Relaxed structures: amorphous Zn48Ga38Sn14 oxide

A learned potential made each cell by melting and quenching, and DFT then relaxed it at 0 K.

A cell of the glass, with its volume free (Ga16O56Sn6Zn20), relaxed in r2SCAN+rVV10:
98
Lattice="10.4588 0 0 0 10.4588 0 0 0 10.4588" pbc="T T T"
Zn 8.04 1.996 0.147
O 9.635 6.531 0.054
O 4.628 8.69 0.133
Sn 3.169 4.348 0.322
O 1.218 4.44 0.286
Sn 0.271 0.262 0.466
O 6.437 3.109 0.62
Ga 6.268 9.436 0.616
Ga 7.951 7.118 0.702
Sn 4.895 1.785 0.771
Zn 3.027 9.142 1
O 4.063 5.903 1.129
Sn 9.967 4.919 1.237
O 9.033 0.873 1.332
O 1.204 9.21 1.422
O 6.235 0.451 1.724
O 3.512 0.615 1.742
O 0.909 1.637 1.909
O 9.117 8.444 1.948
O 3.642 3.21 1.957
O 6.54 7.972 1.976
O 8.106 5.56 2.07
Zn 6.711 4.237 2.307
Zn 4.894 6.903 2.586
Ga 0.345 8.023 2.568
O 0.302 6.18 2.703
Ga 2.452 1.93 2.85
O 3.493 8.226 2.768
Ga 9.698 1.847 2.88
O 9.802 3.739 2.903
O 5.826 2.813 3.292
Ga 7.865 8.388 3.252
Zn 3.972 9.968 3.349
Ga 6.503 1.005 3.446
O 5.6 5.543 3.791
O 8.083 1.866 3.869
Zn 4.261 3.952 3.941
Ga 9.337 5.413 3.876
O 2.321 3.314 4.194
O 10.124 0.6 4.293
O 2.599 0.632 4.363
O 8.473 7.063 4.421
O 0.957 8.464 4.354
O 7.446 9.765 4.355
O 5.179 0.306 4.544
Zn 2.774 7.891 4.559
Ga 1.093 10.24 5.032
Zn 6.758 3.074 5.139
O 7.906 4.662 5.192
Ga 8.522 0.615 5.324
Ga 6.595 6.125 5.309
O 4.519 7.813 5.296
O 0.061 5.175 5.39
O 4.852 3.115 5.706
Zn 4.013 1.307 5.805
Zn 5.859 9.269 5.785
Sn 1.475 3.659 5.977
Zn 8.942 8.074 6.111
O 7.333 1.658 6.324
O 2.872 5.214 6.301
O 10.123 2.658 6.379
O 7.028 7.679 6.41
Ga 9.208 4.324 6.621
Zn 1.134 6.386 6.618
O 1.153 0.037 6.848
O 5.479 5.623 6.837
O 8.936 9.931 6.772
Ga 4.024 6.928 6.871
O 2.37 7.831 7.019
O 5.12 0.108 7.223
O 2.772 2.538 7.154
O 10.282 7.617 7.45
Sn 4.363 3.986 7.455
Zn 9.995 1.108 7.665
O 0.494 4.685 7.811
O 8.242 5.227 7.905
Ga 6.497 1.344 7.982
Ga 1.243 9.025 8.011
Zn 6.771 6.777 8.121
O 5.965 3.114 8.335
O 4.918 7.818 8.256
Zn 2.462 1.362 8.695
Zn 9.776 6.221 8.688
Zn 8.565 9.593 8.722
Ga 4.503 9.579 8.783
O 8.183 1.115 8.86
O 3.772 5.159 9.004
O 2.683 9.909 9.075
Zn 0.284 3.475 9.283
O 0.614 1.596 9.359
Zn 7.187 4.276 9.45
O 10.419 9.477 9.364
O 5.597 0.478 9.711
O 3.556 2.534 9.878
O 6.717 6.122 9.992
Zn 4.801 6.742 9.996
O 7.53 8.647 9.986
O 9.044 3.709 10.298

A cell of the glass, with its volume free (Ga16O57Sn6Zn21), relaxed in r2SCAN+rVV10:
100
Lattice="10.6388 0 0 0 10.6388 0 0 0 10.6388" pbc="T T T"
O 6.461 3.699 0.067
Ga 1.067 5.835 0.103
Zn 8.72 5.784 0.156
O 5.471 7.13 0.431
O 10.307 1.488 0.48
O 10.392 9.525 0.532
O 2.822 6.138 0.604
O 10.349 6.864 0.688
O 3.76 9.286 0.758
O 3.825 3.07 0.887
Ga 10.421 3.199 1.098
O 1.221 4.266 1.08
Zn 6.069 5.323 1.117
O 7.484 9.193 1.315
Zn 9.067 0.074 1.488
O 7.702 1.589 1.542
Zn 5.502 2.433 1.691
Ga 2.999 4.491 1.737
O 7.722 6.124 1.685
Sn 3.913 7.513 1.692
Zn 3.19 0.236 1.772
Zn 0.032 8.22 2.27
O 4.503 5.538 2.443
O 9.347 3.694 2.479
Zn 6.417 10.267 2.522
O 4.894 0.756 2.558
O 1.99 7.953 2.666
Zn 7.832 7.763 2.802
O 1.897 1.043 2.897
O 6.35 3.618 3.003
O 9.766 9.892 3.127
Ga 7.99 2.583 3.297
Zn 8.545 5.326 3.312
O 2.508 4.043 3.522
O 4.533 8.348 3.508
O 9.618 7.03 3.562
Ga 5.551 5.012 3.98
Zn 0.563 0.332 4.085
O 7.103 1.097 4.117
Ga 2.585 2.259 4.059
O 6.809 6.331 4.14
O 7.256 9.157 4.1
O 9.529 1.702 4.228
Sn 2.71 8.214 4.512
Zn 5.301 0.854 4.649
O 8.369 3.965 4.851
Sn 8.559 10.524 4.858
O 4.146 2.316 4.968
Zn 6.05 7.953 4.978
Ga 10.1 3.263 5.145
O 0.305 5.015 5.134
Ga 2.154 5.041 5.063
O 3.4 6.39 5.071
O 2.733 10.056 5.228
O 1.167 2.252 5.309
Ga 10.235 6.764 5.266
O 1.157 7.721 5.737
O 10.353 10.302 5.728
O 5.289 4.625 5.84
Zn 7.187 4.045 6.301
O 5.319 10.575 6.434
Ga 4.388 3.081 6.694
O 2.523 4.108 6.656
O 9.326 7.332 6.745
Zn 4.606 6.314 6.757
O 6.004 7.551 6.821
Ga 3.531 10.477 6.809
O 8.014 0.142 6.857
Zn 10.543 8.908 6.941
O 10.076 3.109 7.124
Sn 1.389 2.382 7.325
O 6.17 2.551 7.262
O 3.221 1.585 7.385
Zn 7.628 6.959 7.588
Zn 9.25 1.331 7.715
Sn 6.411 0.613 8.041
O 7.756 4.947 7.968
O 3.311 6.487 8.149
O 0.422 0.853 8.219
Zn 2.145 7.893 8.293
O 3.234 9.504 8.323
Zn 9.695 4.611 8.396
Ga 2.551 4.867 8.448
O 4.283 3.89 8.594
Zn 6.213 4.02 8.82
O 0.585 8.875 8.772
O 0.765 5.612 8.904
O 1.878 3.187 9.145
O 7.941 1.437 9.171
O 6.023 9.549 9.267
O 4.96 1.183 9.497
O 8.093 7.373 9.56
Ga 3.542 2.422 9.774
Ga 4.229 10.08 9.784
Zn 9.83 8.143 9.882
Sn 0.775 0.144 10.031
O 9.282 3.945 10.304
O 2.616 0.73 10.44
Ga 6.744 8.33 10.466
Ga 7.949 2.566 10.611

A cell of the glass, with its volume free (Ga16O56Sn6Zn20), relaxed in r2SCAN+rVV10:
98
Lattice="10.6742 0 0 0 10.6742 0 0 0 10.6742" pbc="T T T"
O 0.15 3.661 0.049
Zn 8.244 2.21 0.119
Ga 4.484 7.662 0.461
O 4.931 9.382 0.484
Zn 3.806 0.269 0.648
O 7.133 0.761 0.632
O 9.885 1.136 0.561
O 7.596 4.037 0.698
O 5.904 6.553 0.85
Sn 0.97 2.035 0.995
Zn 2.776 5.065 1.121
O 8.703 7.645 1.116
O 2.771 3.081 1.257
O 3.024 7.042 1.372
O 2.041 0.389 1.583
Zn 10.426 6.704 1.557
Ga 7.135 7.258 2.044
O 4.906 0.713 2.304
O 5.138 4.066 2.45
Ga 7.008 4.097 2.445
O 0.696 8.185 2.461
Sn 6.907 0.661 2.596
Zn 4.053 2.403 2.63
O 0.357 2.542 2.882
O 10.338 5.384 2.949
O 7.685 2.486 3.092
O 2.459 5.207 3.075
O 6.643 8.679 3.09
O 7.379 5.761 3.19
O 8.761 10.541 3.218
Sn 2.412 7.426 3.302
Ga 10.171 9.294 3.31
Ga 2.138 0.187 3.432
Ga 0.935 4.19 3.47
O 3.119 9.278 3.646
Zn 9.446 1.827 3.747
Zn 4.945 9.689 3.672
Ga 4.244 4.958 3.802
O 2.992 1.642 4.09
Zn 8.987 6.051 4.16
O 4.222 6.738 4.206
O 0.482 10.583 4.262
O 6.351 0.093 4.478
O 9.356 8.094 4.533
Ga 7.679 9.41 4.734
O 4.351 3.662 5.069
O 1.422 7.064 5.107
O 1.426 3.879 5.236
Zn 5.548 7.131 5.63
O 9.649 2.366 5.732
Ga 2.762 2.545 5.691
O 9.642 5.606 5.938
O 7.013 8.233 6.029
Ga 10.416 7.585 6.096
O 8.656 10.427 6.115
Ga 10.543 3.98 6.22
Sn 10.586 0.367 6.269
O 6.441 5.456 6.301
Ga 2.705 6.869 6.414
O 4.04 8.145 6.512
O 1.657 1.255 6.575
O 0.602 9.188 6.741
Sn 5.282 3.923 6.868
O 3.639 5.378 6.989
O 6.517 2.358 7.129
Zn 7.981 6.154 7.198
Zn 8.351 2.054 7.335
O 3.8 2.484 7.309
Zn 7.697 9.327 7.491
O 9.253 7.631 7.6
O 0.468 3.986 7.922
O 1.617 6.975 7.961
Ga 4.356 8.917 8.136
O 9.977 0.965 8.153
Zn 5.356 1.267 8.167
O 5.81 10.033 8.228
Zn 2.624 0.967 8.267
Ga 1.271 8.748 8.438
O 2.797 9.74 8.686
Ga 3.934 5.715 8.761
O 5.268 4.422 8.932
Ga 10.625 2.601 9.053
O 8.738 3.041 9.063
Zn 1.005 5.426 9.082
O 7.947 6.041 9.223
O 4.42 7.393 9.27
O 8.11 9.383 9.429
O 1.575 1.812 9.656
Sn 9.127 7.647 9.712
O 4.291 1.358 9.774
O 0.085 8.918 9.8
Zn 9.734 10.554 9.84
Zn 3.343 2.999 9.927
O 2.735 4.895 9.871
Zn 6.485 5.195 10.203
Zn 6.439 10.038 10.195
Zn 9.178 4.663 10.287
O 10.465 6.24 10.337

A cell of the glass, with its volume free (Ga16O56Sn6Zn20), relaxed in r2SCAN+rVV10:
98
Lattice="10.6461 0 0 0 10.6461 0 0 0 10.6461" pbc="T T T"
Zn 2.924 3.236 0.001
O 1.574 6.844 0.083
Ga 2.661 0.119 0.282
Zn 9.793 0.457 0.477
O 10.091 2.466 0.617
O 3.404 9.13 0.716
O 8.717 9.461 0.826
O 6.351 5.297 0.98
Ga 6.416 3.439 1.199
Ga 2.494 7.654 1.399
O 6.014 8.125 1.416
O 8.589 6.683 1.541
O 4.693 3.169 1.731
O 1.98 3.778 1.723
O 5.335 0.371 1.786
O 3.566 6.161 1.795
O 2.533 1.071 1.936
Sn 0.783 2.232 2.151
O 10.461 0.516 2.323
Ga 8.342 8.419 2.273
Sn 5.433 6.469 2.442
O 7.812 3.599 2.499
Sn 4.268 1.656 2.947
O 1.697 8.125 2.95
Ga 5.588 9.512 2.854
Ga 3.029 4.644 3.048
Ga 8.373 5.376 3.004
O 10.173 5.315 3.189
Zn 0.671 9.799 3.246
O 7.283 9.404 3.437
O 9.73 8.596 3.551
O 7.038 6.443 3.711
Zn 0.254 7.007 3.733
O 4.725 8.078 3.75
O 4.634 5.252 3.968
O 0.528 2.496 4.134
Ga 7.952 2.755 4.182
O 3.398 2.969 4.195
O 1.806 5.371 4.308
O 4.887 0.24 4.353
Zn 2.907 8.488 4.445
O 6.091 2.692 4.546
Ga 0.124 4.237 4.595
Zn 8.675 9.873 4.679
O 1.955 10.239 4.684
O 8.359 1.137 4.923
O 8.84 4.084 5.053
Zn 5.676 6.934 5.186
Zn 6.368 0.967 5.485
Zn 1.084 1.214 5.542
Sn 4.777 3.873 5.548
Zn 3.478 0.155 5.737
O 0.456 7.319 5.697
O 3.304 7.5 6.085
Sn 1.898 6.003 6.281
O 0.532 4.365 6.439
O 5.871 5.404 6.453
O 8.522 9.258 6.5
O 2.708 1.705 6.68
O 3.3 4.586 6.761
Ga 9.716 7.89 6.78
O 6.041 7.956 6.934
Zn 9.232 4.456 6.977
O 8.745 6.32 6.999
O 0.112 0.549 7.051
Zn 8.932 1.071 7.153
O 7.003 0.954 7.297
O 4.349 10.107 7.332
O 5.254 2.878 7.436
Zn 1.896 3.27 7.493
Ga 4.234 8.276 7.471
Zn 6.705 9.725 7.454
Ga 7.032 6.472 7.617
Zn 4.061 1.378 8.075
O 9.029 2.972 8.221
O 1.615 6.19 8.224
Zn 4.962 4.625 8.317
O 10.459 8.383 8.428
Zn 7.035 2.692 8.469
Ga 0.144 10.196 8.595
O 6.876 5.068 8.894
O 4.187 7.43 9.089
O 9.059 0.082 9.189
O 1.365 3.242 9.311
O 7.657 7.571 9.294
Zn 0.142 6.766 9.418
O 6.226 9.882 9.55
Ga 2.858 6.165 9.571
Ga 10.223 3.413 9.676
O 3.857 4.687 9.826
Ga 8.001 9.332 9.827
O 9.655 5.229 9.897
O 3.772 1.327 10.003
O 1.015 10.588 10.166
O 6.781 2.407 10.389
Sn 7.868 5.956 10.446
Zn 5.07 8.546 10.423
Zn 5.687 0.837 10.557

A cell of the glass, with its volume free (Ga16O56Sn6Zn20), relaxed in r2SCAN+rVV10:
98
Lattice="10.4485 0 0 0 10.4485 0 0 0 10.4485" pbc="T T T"
Ga 5.291 2.718 0.245
Ga 6.669 0.159 0.253
O 1.608 0.565 0.265
Zn 7.509 7.677 0.427
O 6.109 4.406 0.528
Zn 0.244 4.887 0.494
O 4.815 10.183 0.767
O 9.114 3.787 0.944
Sn 9.803 10.066 0.962
Zn 4.592 5.547 1.109
Zn 1.592 7.415 1.067
O 7.87 9.471 1.181
O 6.512 1.559 1.51
Zn 4.285 8.443 1.48
O 4.009 2.484 1.629
O 8.408 6.392 1.616
O 5.676 7.128 1.639
Zn 2.117 1.779 1.74
O 1.052 3.383 1.909
Zn 7.574 4.591 1.905
O 0.2 8.601 1.997
O 10.176 0.973 2.331
O 0.762 5.956 2.254
Ga 9.779 2.73 2.361
Sn 4.859 0.888 2.614
O 2.821 7.984 2.643
O 3.629 5.032 2.809
Sn 9.59 7.15 3.008
O 2.803 0.576 3.154
Ga 1.762 4.569 3.16
O 8.473 3.39 3.44
Ga 6.191 6.894 3.415
O 6.406 5.015 3.587
O 5.366 9.656 3.585
Zn 1.803 9.241 3.692
Ga 4.728 3.886 3.847
O 7.716 7.873 3.83
O 5.437 2.205 4.03
Zn 3.175 6.669 3.967
Zn 7.418 1.966 4.336
O 2.289 3.132 4.288
O 9.47 5.749 4.489
Ga 6.927 9.43 4.539
O 8.189 0.244 4.559
O 0.213 8.133 4.606
O 4.87 7.037 4.774
Ga 2.333 1.272 4.882
Ga 7.934 4.811 4.879
O 1.781 5.67 4.938
O 0.505 0.822 5.154
Zn 9.703 9.746 5.349
O 2.788 9.777 5.452
O 4.215 4.396 5.553
Ga 0.289 6.538 5.678
Zn 4.374 8.729 5.721
O 7.552 3.293 5.776
Ga 2.294 4.007 6.051
O 7.118 6.06 6.12
O 6.297 8.91 6.233
O 0.389 3.573 6.438
O 2.771 2.14 6.535
Ga 10.341 1.828 6.578
Sn 5.209 5.73 6.593
O 5.686 1.416 6.933
O 9.183 8.91 7.109
Zn 7.665 7.602 7.216
O 8.671 1.377 7.342
O 9.904 6.269 7.287
Zn 2.017 9.807 7.251
O 4.34 7.265 7.513
Sn 7.038 2.745 7.575
O 2.528 5.045 7.637
O 1.522 7.982 7.638
Ga 4.05 1.661 7.719
Zn 5.794 10.026 7.714
O 0.746 0.712 7.894
O 5.708 4.348 7.991
Zn 10.15 4.47 8.023
O 3.804 10.273 8.147
Ga 8.879 10.258 8.427
Ga 10.31 7.638 8.524
O 8.361 3.941 8.613
Sn 2.76 6.798 8.755
O 7.527 6.999 9.096
O 7.119 9.861 9.052
Zn 2.729 3.918 9.24
Zn 6.94 5.229 9.284
O 3.875 2.408 9.392
O 0.808 3.449 9.444
Ga 0.717 1.618 9.49
O 6.603 1.99 9.496
O 9.875 9.063 9.622
O 0.748 6.471 9.804
O 9.393 1.079 9.982
Zn 3.195 10.128 9.987
Zn 8.307 2.686 10.141
O 3.307 5.484 10.2
O 2.981 8.192 10.277
